Relaxed point defects in Zr3O (R-3c)

Each is one defect in a periodic cell, named by the atoms that it adds and removes. Nearby atoms may have rearranged, and its site needn't be the most stable one. Unless it was free, the lattice is the bulk crystal's, which may come from another functional.

One interstitial N atom (NO16Zr48), relaxed in r2SCAN with the lattice free:
65
Lattice="5.6608 9.8048 0 5.6608 -9.8048 0 0 26.1462 -10.3851" pbc="T T T"
O 8.488 21.257 -10.381
O 5.678 26.14 -10.381
O 11.312 26.133 -10.381
Zr 6.637 14.74 -9.069
Zr 6.546 17.971 -9.077
Zr 3.793 19.645 -9.085
Zr 9.464 19.66 -9.077
Zr 0.968 21.208 -9.085
Zr 6.62 21.197 -9.069
Zr 3.734 22.872 -9.085
Zr 9.356 22.886 -9.091
Zr 6.655 24.574 -9.091
Zr 3.807 26.094 -9.077
Zr 9.467 26.07 -9.091
Zr 6.56 27.788 -9.069
O 5.661 9.807 -7.782
O 5.659 19.604 -7.782
O 2.837 24.508 -7.782
O 2.832 14.705 -7.708
Zr 4.693 8.217 -6.484
Zr 7.523 9.772 -6.482
Zr 4.775 11.439 -6.484
Zr 7.536 13.109 -6.482
Zr 4.705 14.658 -6.496
Zr 10.353 14.655 -6.484
Zr 7.604 16.337 -6.484
Zr 1.937 16.35 -6.496
Zr 4.689 18.021 -6.484
Zr 7.52 19.561 -6.484
Zr 4.759 21.234 -6.482
Zr 7.515 22.912 -6.496
O 5.661 3.26 -5.188
O 2.832 8.168 -5.186
O 8.488 8.173 -5.188
O 5.668 13.073 -5.188
Zr 6.619 1.671 -3.888
Zr 3.804 3.222 -3.885
Zr 6.556 4.908 -3.899
Zr 3.8 6.574 -3.89
Zr 0.967 8.128 -3.89
Zr 6.633 8.138 -3.888
Zr 3.729 9.804 -3.89
Zr 9.384 9.8 -3.885
Zr 6.63 11.483 -3.885
Zr 3.793 13.024 -3.899
Zr 6.565 14.697 -3.888
Zr 3.807 16.378 -3.899
O 2.832 1.632 -2.582
O 8.478 1.631 -2.586
O 0.009 6.522 -2.586
O 5.669 6.547 -2.586
Zr 7.543 -3.247 -1.29
Zr 4.754 -1.632 -1.311
Zr 1.859 0.044 -1.286
Zr 7.573 -0.008 -1.29
Zr 4.693 1.584 -1.286
Zr 1.943 3.268 -1.286
Zr 7.601 3.27 -1.303
Zr 4.698 4.929 -1.311
Zr 10.351 4.943 -1.303
Zr 7.526 6.488 -1.303
Zr 4.702 8.151 -1.29
Zr 4.705 11.405 -1.311
N 8.493 -1.636 -0.069
O 8.493 4.9 -0.001
